Relaxed structures: R-3m PdCoO2(01-15) on Fm-3m BaTe(100)

5 cells of PdCoO2(01-15) on 4 of BaTe(100), with [5-501] along [011]; the film is strained by −0.3% and −2.2% in the plane and +1.7% along its normal. The learned potential PET-MAD placed the film on the substrate, for up to three pairs of terminations. DFT then relaxed up to 6 Å on each side of the interface, with the rest of the substrate held and the rest of the film rigid, and the same atoms of each slab alone.

The interface (24 Ba, 30 Co, 60 O, 30 Pd and 24 Te atoms), relaxed in r2SCAN+rVV10:
168
Lattice="9.9285 0 0 0 9.9285 0 0 0 44.8" pbc="T T F"
Te 0.005 0.005 7.002
Te 4.969 0.005 7.002
Te 0.005 4.969 7.002
Te 4.969 4.969 7.002
Ba 2.488 2.485 7.081
Ba 7.453 2.485 7.081
Ba 2.488 7.449 7.081
Ba 7.453 7.449 7.081
Ba 0.006 0.006 10.482
Ba 4.971 0.006 10.482
Te 2.486 2.489 10.503
Te 7.45 2.489 10.503
Ba 0.006 4.97 10.482
Ba 4.971 4.97 10.482
Te 2.486 7.453 10.503
Te 7.45 7.453 10.503
Te 0 0 14.004
Te 4.964 0 14.004
Ba 2.482 2.482 14.004
Ba 7.446 2.482 14.004
Te 0 4.964 14.004
Te 4.964 4.964 14.004
Ba 2.482 7.446 14.004
Ba 7.446 7.446 14.004
Ba 0 0 17.515
Ba 4.964 0 17.515
Te 2.482 2.482 17.515
Te 7.446 2.482 17.515
Ba 0 4.964 17.515
Ba 4.964 4.964 17.515
Te 2.482 7.446 17.515
Te 7.446 7.446 17.515
Te 9.868 0.047 20.976
Ba 2.513 2.451 20.968
Ba 7.391 2.53 20.994
Te 4.917 5.024 20.976
Ba 7.473 7.42 21.046
Ba 2.434 7.501 20.994
Te 0.026 4.938 21.059
Te 5.007 9.885 21.091
Ba 9.817 0.21 24.403
Te 2.626 2.338 24.381
Ba 4.754 5.076 24.405
Te 7.357 2.783 24.456
Te 2.179 7.534 24.457
Ba 0.256 4.706 24.716
Te 7.609 7.282 24.692
Ba 5.261 9.631 24.845
Pd 7.536 4.948 26.267
Pd 0.014 7.355 26.268
Pd 3.791 1.172 26.499
Pd 5.74 3.018 26.466
Pd 1.944 9.151 26.466
O 6.865 0.055 27.218
O 0.867 4.096 27.235
O 4.908 8.026 27.218
O 8.854 2.053 27.268
O 2.909 6.038 27.268
Co 6.768 8.123 27.419
Co 8.662 0.259 27.534
Co 0.723 2.264 27.541
Co 2.699 4.24 27.541
Co 4.704 6.229 27.534
O 0.661 0.382 27.615
O 4.581 4.302 27.615
O 6.611 6.263 27.62
O 8.628 8.28 27.621
O 2.57 2.393 27.703
Pd 7.735 3.195 28.43
Pd 9.68 5.211 28.422
Pd 1.768 7.157 28.43
Pd 5.745 1.156 28.471
Pd 3.806 9.146 28.47
O 6.801 8.09 29.315
O 8.81 0.135 29.372
O 0.834 2.13 29.386
O 2.833 4.128 29.386
O 4.828 6.082 29.372
Co 0.742 0.258 29.501
Co 2.703 2.26 29.531
Co 4.705 4.221 29.501
Co 6.691 6.212 29.491
Co 8.679 8.2 29.491
O 2.619 0.373 29.637
O 4.59 2.344 29.637
O 6.583 4.336 29.63
O 8.555 6.336 29.631
O 0.627 8.309 29.63
Pd 7.663 1.281 30.506
Pd 9.628 3.272 30.516
Pd 1.691 5.263 30.516
Pd 3.682 7.228 30.506
Pd 5.681 9.21 30.512
O 0.807 0.188 31.386
O 2.796 2.167 31.411
O 4.775 4.155 31.386
O 6.756 6.15 31.383
O 8.741 8.135 31.383
Co 2.677 0.301 31.531
Co 4.661 2.285 31.531
Co 6.642 4.278 31.527
Co 8.623 6.268 31.528
Co 0.684 8.249 31.527
O 4.547 0.414 31.683
O 6.53 2.409 31.676
O 8.505 4.402 31.682
O 0.56 6.386 31.682
O 2.553 8.361 31.676
Pd 9.594 1.328 32.553
Pd 1.651 3.314 32.553
Pd 3.636 5.3 32.553
Pd 5.622 7.285 32.553
Pd 7.608 9.271 32.553
O 2.735 0.241 33.413
O 4.72 2.227 33.413
O 6.706 4.213 33.413
O 8.692 6.199 33.413
O 0.749 8.184 33.413
Co 4.607 0.354 33.575
Co 6.593 2.339 33.575
Co 8.578 4.325 33.575
Co 0.635 6.311 33.575
Co 2.621 8.296 33.575
O 6.472 0.476 33.722
O 8.457 2.462 33.722
O 0.514 4.447 33.722
O 2.5 6.433 33.722
O 4.486 8.419 33.722
Pd 1.603 1.379 34.575
Pd 3.588 3.364 34.575
Pd 5.574 5.35 34.575
Pd 7.56 7.336 34.575
Pd 9.545 9.321 34.575
O 4.672 0.291 35.47
O 6.658 2.276 35.47
O 8.644 4.262 35.47
O 0.701 6.248 35.47
O 2.687 8.233 35.47
Co 6.543 0.405 35.633
Co 8.529 2.391 35.633
Co 0.586 4.376 35.633
Co 2.572 6.362 35.633
Co 4.558 8.348 35.633
O 8.407 0.529 35.739
O 0.464 2.515 35.739
O 2.45 4.501 35.739
O 4.435 6.486 35.739
O 6.421 8.472 35.739
Pd 3.5 1.467 36.583
Pd 5.485 3.453 36.583
Pd 7.471 5.438 36.583
Pd 9.457 7.424 36.583
Pd 1.514 9.41 36.583
O 6.675 0.28 37.497
O 8.661 2.266 37.497
O 0.718 4.251 37.497
O 2.703 6.237 37.497
O 4.689 8.223 37.497
Co 8.546 0.393 37.56
Co 0.603 2.379 37.56
Co 2.589 4.365 37.56
Co 4.574 6.35 37.56
Co 6.56 8.336 37.56
O 0.434 0.562 37.797
O 2.42 2.547 37.797
O 4.405 4.533 37.797
O 6.391 6.519 37.797
O 8.377 8.504 37.797

The strained slab of R-3m PdCoO2(01-15) alone (30 Co, 60 O and 30 Pd atoms), relaxed in r2SCAN+rVV10:
120
Lattice="9.9285 0 0 0 9.9285 0 0 0 25.6" pbc="T T F"
Pd 3.88 1.086 7.206
Pd 5.865 3.072 7.206
Pd 7.851 5.057 7.206
Pd 9.836 7.043 7.205
Pd 1.894 9.029 7.205
O 6.848 0.102 7.892
O 8.833 2.087 7.892
O 0.891 4.073 7.892
O 2.876 6.059 7.892
O 4.862 8.044 7.892
Co 8.669 0.266 8.102
Co 0.726 2.252 8.102
Co 2.712 4.238 8.102
Co 4.697 6.223 8.102
Co 6.683 8.209 8.102
O 0.634 0.358 8.178
O 2.62 2.344 8.178
O 4.606 4.329 8.178
O 6.591 6.315 8.178
O 8.577 8.301 8.178
Pd 5.767 1.182 9.127
Pd 7.753 3.168 9.127
Pd 9.739 5.154 9.127
Pd 1.796 7.139 9.127
Pd 3.781 9.125 9.127
O 8.801 0.134 9.946
O 0.859 2.119 9.946
O 2.844 4.105 9.946
O 4.83 6.091 9.946
O 6.816 8.076 9.946
Co 0.74 0.252 10.085
Co 2.726 2.238 10.085
Co 4.712 4.223 10.085
Co 6.697 6.209 10.085
Co 8.683 8.195 10.085
O 2.613 0.365 10.248
O 4.599 2.35 10.248
O 6.585 4.336 10.248
O 8.57 6.322 10.248
O 0.627 8.307 10.248
Pd 7.671 1.264 11.125
Pd 9.657 3.249 11.125
Pd 1.714 5.235 11.125
Pd 3.7 7.221 11.125
Pd 5.685 9.206 11.125
O 0.808 0.184 11.979
O 2.794 2.17 11.979
O 4.78 4.155 11.979
O 6.766 6.141 11.979
O 8.751 8.127 11.979
Co 2.678 0.3 12.133
Co 4.664 2.285 12.133
Co 6.649 4.271 12.133
Co 8.635 6.257 12.133
Co 0.692 8.242 12.133
O 4.549 0.414 12.286
O 6.535 2.399 12.286
O 8.521 4.385 12.286
O 0.578 6.371 12.286
O 2.564 8.357 12.286
Pd 9.604 1.318 13.159
Pd 1.661 3.304 13.159
Pd 3.647 5.29 13.159
Pd 5.633 7.276 13.159
Pd 7.619 9.261 13.159
O 2.745 0.232 14.019
O 4.731 2.217 14.019
O 6.717 4.203 14.019
O 8.702 6.189 14.019
O 0.76 8.174 14.019
Co 4.618 0.344 14.181
Co 6.603 2.329 14.181
Co 8.589 4.315 14.181
Co 0.646 6.301 14.181
Co 2.632 8.286 14.181
O 6.482 0.466 14.327
O 8.468 2.452 14.327
O 0.525 4.437 14.327
O 2.511 6.423 14.327
O 4.497 8.409 14.327
Pd 1.613 1.369 15.181
Pd 3.599 3.354 15.181
Pd 5.585 5.34 15.181
Pd 7.57 7.326 15.181
Pd 9.556 9.311 15.181
O 4.683 0.281 16.076
O 6.669 2.266 16.076
O 8.655 4.252 16.076
O 0.712 6.238 16.076
O 2.697 8.223 16.076
Co 6.554 0.395 16.238
Co 8.54 2.381 16.238
Co 0.597 4.366 16.238
Co 2.583 6.352 16.238
Co 4.569 8.338 16.238
O 8.417 0.519 16.345
O 0.475 2.505 16.345
O 2.46 4.491 16.345
O 4.446 6.476 16.345
O 6.432 8.462 16.345
Pd 3.511 1.457 17.189
Pd 5.496 3.443 17.189
Pd 7.482 5.428 17.189
Pd 9.467 7.414 17.189
Pd 1.525 9.4 17.189
O 6.686 0.27 18.103
O 8.671 2.256 18.103
O 0.729 4.241 18.103
O 2.714 6.227 18.103
O 4.7 8.213 18.103
Co 8.557 0.383 18.166
Co 0.614 2.369 18.166
Co 2.599 4.355 18.166
Co 4.585 6.34 18.166
Co 6.571 8.326 18.166
O 0.445 0.552 18.403
O 2.431 2.537 18.403
O 4.416 4.523 18.403
O 6.402 6.509 18.403
O 8.388 8.494 18.403

The interface (24 Ba, 30 Co, 60 O, 30 Pd and 24 Te atoms), relaxed in r2SCAN+rVV10:
168
Lattice="9.9285 0 0 0 9.9285 0 0 0 44.8" pbc="T T F"
Te 0.005 0.005 6.8
Te 4.969 0.005 6.8
Te 0.005 4.969 6.8
Te 4.969 4.969 6.8
Ba 2.488 2.485 6.879
Ba 7.453 2.485 6.879
Ba 2.488 7.449 6.879
Ba 7.453 7.449 6.879
Ba 0.006 0.006 10.28
Ba 4.971 0.006 10.28
Te 2.486 2.489 10.301
Te 7.45 2.489 10.301
Ba 0.006 4.97 10.28
Ba 4.971 4.97 10.28
Te 2.486 7.453 10.301
Te 7.45 7.453 10.301
Te 0 0 13.802
Te 4.964 0 13.802
Ba 2.482 2.482 13.802
Ba 7.446 2.482 13.802
Te 0 4.964 13.802
Te 4.964 4.964 13.802
Ba 2.482 7.446 13.802
Ba 7.446 7.446 13.802
Ba 0 0 17.312
Ba 4.964 0 17.312
Te 2.482 2.482 17.312
Te 7.446 2.482 17.312
Ba 0 4.964 17.312
Ba 4.964 4.964 17.312
Te 2.482 7.446 17.312
Te 7.446 7.446 17.312
Te 4.954 0.008 20.753
Ba 7.459 2.448 20.786
Te 9.896 4.951 20.76
Ba 2.496 7.404 20.783
Ba 2.466 2.486 20.885
Te 4.987 4.92 20.86
Ba 7.424 7.441 20.88
Te 0.022 9.886 20.911
Ba 4.83 0.08 24.127
Ba 9.775 5.043 24.142
Te 2.588 7.258 24.199
Te 7.633 2.238 24.35
Te 2.436 2.505 24.47
Te 7.351 7.431 24.458
Ba 0.086 9.783 25.094
Ba 4.868 4.984 25.284
O 4.894 0.909 26.721
O 8.87 4.886 26.723
O 0.849 6.867 26.765
O 2.904 8.931 26.778
Co 6.746 1.098 26.923
O 6.816 2.958 26.891
Co 8.68 3.032 26.913
Co 2.717 7.062 26.857
Co 0.763 5.045 27.037
O 2.659 5.166 27.044
O 4.613 7.122 27.047
Co 4.728 9.016 27.034
O 8.631 1.146 27.083
O 0.64 3.158 27.056
O 6.615 9.137 27.056
Pd 3.769 2.041 27.896
Pd 7.739 6.004 27.904
Pd 1.796 0.038 28.012
Pd 9.737 7.979 27.998
Pd 5.782 3.995 28.132
O 6.801 0.966 28.806
O 8.809 2.976 28.806
O 0.862 4.933 28.848
O 2.829 6.947 28.8
O 4.843 8.916 28.847
Co 8.674 1.102 28.946
Co 0.738 3.073 28.931
Co 2.722 5.08 28.935
Co 4.696 7.056 28.937
Co 6.704 9.036 28.931
O 0.617 1.208 29.115
O 2.618 3.191 29.086
O 4.577 5.201 29.129
O 6.585 7.157 29.088
O 8.57 9.157 29.111
Pd 3.706 0.129 29.99
Pd 5.67 2.08 29.993
Pd 7.695 4.103 29.995
Pd 9.649 6.071 29.99
Pd 1.716 8.057 29.992
O 0.809 3.011 30.846
O 2.789 4.997 30.845
O 4.779 6.986 30.845
O 6.766 8.967 30.846
O 8.747 1.028 30.852
Co 0.686 1.145 30.992
Co 2.675 3.128 30.983
Co 4.655 5.12 30.995
Co 6.647 7.1 30.984
Co 8.631 9.088 30.991
O 2.562 1.257 31.147
O 4.545 3.238 31.149
O 6.537 5.229 31.15
O 8.518 7.212 31.147
O 0.576 9.199 31.151
Pd 5.633 0.173 32.016
Pd 7.618 2.159 32.016
Pd 9.604 4.145 32.016
Pd 1.661 6.13 32.016
Pd 3.647 8.116 32.016
O 0.758 1.073 32.882
O 2.744 3.059 32.882
O 4.73 5.045 32.882
O 6.715 7.03 32.882
O 8.701 9.016 32.882
Co 2.63 1.185 33.036
Co 4.616 3.171 33.036
Co 6.602 5.157 33.036
Co 8.587 7.142 33.036
Co 0.645 9.128 33.036
O 4.501 1.302 33.199
O 6.487 3.288 33.199
O 8.472 5.273 33.199
O 0.529 7.259 33.199
O 2.515 9.245 33.199
Pd 7.568 0.226 34.044
Pd 9.553 2.212 34.044
Pd 1.611 4.197 34.044
Pd 3.597 6.183 34.044
Pd 5.582 8.169 34.044
O 2.696 1.123 34.922
O 4.681 3.109 34.922
O 6.667 5.094 34.922
O 8.653 7.08 34.922
O 0.71 9.066 34.922
Co 4.567 1.237 35.092
Co 6.553 3.222 35.092
Co 8.538 5.208 35.092
Co 0.595 7.194 35.092
Co 2.581 9.18 35.092
O 6.439 1.352 35.237
O 8.424 3.338 35.237
O 0.481 5.323 35.237
O 2.467 7.309 35.237
O 4.453 9.295 35.237
Pd 9.464 0.315 36.038
Pd 1.521 2.3 36.038
Pd 3.506 4.286 36.038
Pd 5.492 6.272 36.038
Pd 7.478 8.257 36.038
O 4.679 1.126 36.998
O 6.665 3.112 36.998
O 8.65 5.098 36.998
O 0.708 7.083 36.998
O 2.693 9.069 36.998
Co 6.574 1.216 37.087
Co 8.559 3.202 37.087
Co 0.617 5.187 37.087
Co 2.602 7.173 37.087
Co 4.588 9.159 37.087
O 8.394 1.381 37.312
O 0.451 3.367 37.312
O 2.437 5.353 37.312
O 4.422 7.338 37.312
O 6.408 9.324 37.312
Pd 1.434 0.402 37.973
Pd 3.42 2.387 37.973
Pd 5.406 4.373 37.973
Pd 7.391 6.359 37.973
Pd 9.377 8.344 37.973

The strained slab of R-3m PdCoO2(01-15) alone (30 Co, 60 O and 30 Pd atoms), relaxed in r2SCAN+rVV10:
120
Lattice="9.9285 0 0 0 9.9285 0 0 0 25.6" pbc="T T F"
O 4.881 0.917 7.223
O 6.867 2.902 7.223
O 8.852 4.888 7.223
O 0.91 6.874 7.223
O 2.896 8.859 7.223
Co 6.703 1.08 7.434
Co 8.689 3.066 7.434
Co 0.746 5.051 7.434
Co 2.732 7.037 7.434
Co 4.718 9.023 7.434
O 8.582 1.187 7.504
O 0.639 3.173 7.504
O 2.625 5.158 7.504
O 4.611 7.144 7.504
O 6.596 9.13 7.504
Pd 1.801 0.025 8.407
Pd 3.787 2.01 8.407
Pd 5.773 3.996 8.407
Pd 7.758 5.982 8.407
Pd 9.744 7.967 8.407
O 6.818 0.966 9.259
O 8.803 2.951 9.259
O 0.861 4.937 9.259
O 2.846 6.923 9.259
O 4.832 8.908 9.259
Co 8.685 1.084 9.368
Co 0.742 3.07 9.368
Co 2.728 5.056 9.368
Co 4.713 7.041 9.368
Co 6.699 9.027 9.368
O 0.629 1.197 9.532
O 2.614 3.183 9.532
O 4.6 5.169 9.532
O 6.586 7.154 9.532
O 8.571 9.14 9.532
Pd 3.701 0.111 10.416
Pd 5.687 2.097 10.416
Pd 7.672 4.082 10.416
Pd 9.658 6.068 10.416
Pd 1.715 8.054 10.416
O 8.756 1.013 11.278
O 0.814 2.999 11.278
O 2.799 4.984 11.278
O 4.785 6.97 11.278
O 6.771 8.956 11.278
Co 0.693 1.133 11.415
Co 2.679 3.119 11.415
Co 4.665 5.104 11.415
Co 6.65 7.09 11.415
Co 8.636 9.076 11.415
O 2.567 1.244 11.575
O 4.553 3.23 11.575
O 6.538 5.216 11.575
O 8.524 7.202 11.575
O 0.581 9.187 11.575
Pd 5.64 0.16 12.444
Pd 7.625 2.146 12.444
Pd 9.611 4.131 12.444
Pd 1.668 6.117 12.444
Pd 3.654 8.103 12.444
O 0.765 1.06 13.31
O 2.751 3.046 13.31
O 4.737 5.031 13.31
O 6.722 7.017 13.31
O 8.708 9.003 13.31
Co 2.637 1.172 13.464
Co 4.623 3.158 13.464
Co 6.609 5.144 13.464
Co 8.594 7.129 13.464
Co 0.652 9.115 13.464
O 4.508 1.289 13.627
O 6.494 3.274 13.627
O 8.479 5.26 13.627
O 0.536 7.246 13.627
O 2.522 9.231 13.627
Pd 7.575 0.213 14.472
Pd 9.56 2.198 14.472
Pd 1.618 4.184 14.472
Pd 3.603 6.17 14.472
Pd 5.589 8.155 14.472
O 2.703 1.11 15.349
O 4.688 3.095 15.349
O 6.674 5.081 15.349
O 8.66 7.067 15.349
O 0.717 9.053 15.349
Co 4.574 1.224 15.52
Co 6.559 3.209 15.52
Co 8.545 5.195 15.52
Co 0.602 7.181 15.52
Co 2.588 9.166 15.52
O 6.446 1.339 15.665
O 8.431 3.325 15.665
O 0.488 5.31 15.665
O 2.474 7.296 15.665
O 4.46 9.282 15.665
Pd 9.471 0.301 16.466
Pd 1.528 2.287 16.466
Pd 3.514 4.273 16.466
Pd 5.499 6.258 16.466
Pd 7.485 8.244 16.466
O 4.686 1.113 17.426
O 6.672 3.099 17.426
O 8.657 5.084 17.426
O 0.715 7.07 17.426
O 2.7 9.056 17.426
Co 6.581 1.203 17.515
Co 8.566 3.188 17.515
Co 0.624 5.174 17.515
Co 2.609 7.16 17.515
Co 4.595 9.146 17.515
O 8.401 1.368 17.74
O 0.458 3.354 17.74
O 2.444 5.34 17.74
O 4.429 7.325 17.74
O 6.415 9.311 17.74
Pd 1.441 0.388 18.401
Pd 3.427 2.374 18.401
Pd 5.412 4.36 18.401
Pd 7.398 6.346 18.401
Pd 9.384 8.331 18.401
